Relaxed surfaces of HGe24N31 (R3m)

Miller indices refer to the conventional cell with roughly a = 11.6 Å, c = 14.3 Å. A slab's termination, or an adsorbate's site, needn't be the most stable one. Unless it was free, the lattice is the bulk crystal's, which may come from another functional.

A (10-11) slab (48 Ge, 2 H and 62 N atoms), relaxed in r2SCAN with the first 46 atoms held:
112
Lattice="8.2384 0 0 -0.0962 8.2378 0 0 0 30.1513" pbc="T T F"
Ge 0.935 3.177 11.78
Ge 4.976 7.266 11.78
N 1.921 0.015 12.755
N 6.178 0.1 12.839
Ge 8.18 0.058 12.798
Ge 6.131 2.082 12.824
N 8.114 2.059 12.839
N 4.094 2.22 12.821
N 5.97 4.118 12.821
Ge 1.904 6.261 12.829
N 8.15 6.316 12.755
Ge 3.984 4.205 12.88
N 1.982 4.276 12.908
N 3.889 6.206 12.908
Ge 2.962 1.148 13.875
Ge 7.029 5.263 13.875
Ge 6.131 0.108 14.822
N 8.114 0.123 14.798
Ge 8.106 2.106 14.822
N 1.932 6.234 14.826
Ge 1.862 4.249 14.901
N 3.818 4.369 14.863
Ge 3.915 6.326 14.901
N 4.094 0.106 14.96
N 1.827 2.249 14.964
N 8.084 4.143 14.96
N 5.914 6.385 14.964
H 5.734 2.475 15.187
Ge 0.839 7.314 15.928
Ge 4.853 3.346 16.048
N 5.97 0.128 16.857
Ge 3.984 0.188 16.944
N 8.084 2.267 16.857
N 1.767 4.202 16.894
Ge 8.001 4.252 16.944
N 3.961 6.422 16.894
N 1.982 0.217 17.014
Ge 1.862 2.21 16.965
N 7.949 6.254 17.014
Ge 5.955 6.35 16.965
N 3.818 2.172 17.085
N 6.015 4.395 17.085
Ge 7.029 1.195 17.99
Ge 2.863 5.313 17.993
N 3.889 0.239 18.944
N 7.949 4.346 18.944
H 5.939 2.272 6.966
Ge 0.887 7.266 7.606
Ge 4.952 3.248 7.667
N 0.009 2.218 8.642
N 1.836 4.104 8.638
N 4.06 6.354 8.638
N 5.925 8.203 8.642
N 3.905 2.014 8.746
N 6.174 4.31 8.746
Ge 4.113 0.018 8.847
N 2.068 0.159 8.771
Ge 8.172 4.125 8.847
N 8.008 6.168 8.771
Ge 1.91 2.195 8.852
Ge 5.97 6.302 8.852
Ge 7.128 1.098 9.647
Ge 2.956 5.221 9.656
N 8.234 0.004 10.813
Ge 1.98 0.06 10.755
N 3.976 0.156 10.761
N 2.053 2.069 10.765
Ge 4.03 2.149 10.784
N 6.011 2.201 10.838
N 4.064 4.126 10.839
Ge 6.04 4.183 10.784
N 8.033 4.261 10.761
N 6.098 6.161 10.765
N 1.846 6.318 10.825
Ge 8.105 6.257 10.755
N 1.915 2.136 18.949
N 6.029 6.298 18.949
Ge 1.898 0.142 19.045
Ge 3.882 2.234 19.044
N 5.909 2.302 19.01
Ge 5.953 4.33 19.044
Ge 8.022 6.338 19.045
N 8.149 0.088 19.099
N 3.979 4.21 19.1
N 1.753 6.41 19.097
Ge 0.829 3.267 19.999
Ge 4.885 7.37 19.999
Ge 6.026 2.187 20.866
N 1.827 0.095 21.092
N 6.077 0.246 21.06
Ge 8.08 0.156 21.138
N 7.968 2.159 21.06
N 4.053 2.269 21.063
N 5.921 4.159 21.063
N 1.899 4.319 21.061
Ge 3.92 4.268 21.143
Ge 1.831 6.333 21.148
N 3.845 6.289 21.061
N 8.068 6.409 21.092
Ge 2.972 1.168 22.258
Ge 7.009 5.252 22.258
Ge 0.034 2.288 22.97
Ge 1.846 4.224 23.016
Ge 3.94 6.342 23.016
Ge 5.855 8.177 22.97
N 3.762 4.425 23.062
N 2.012 6.154 23.075
N 7.618 0.614 23.2
N 1.842 2.3 23.193
N 5.864 6.37 23.193
N 4.128 0.073 23.257
N 8.117 4.109 23.257
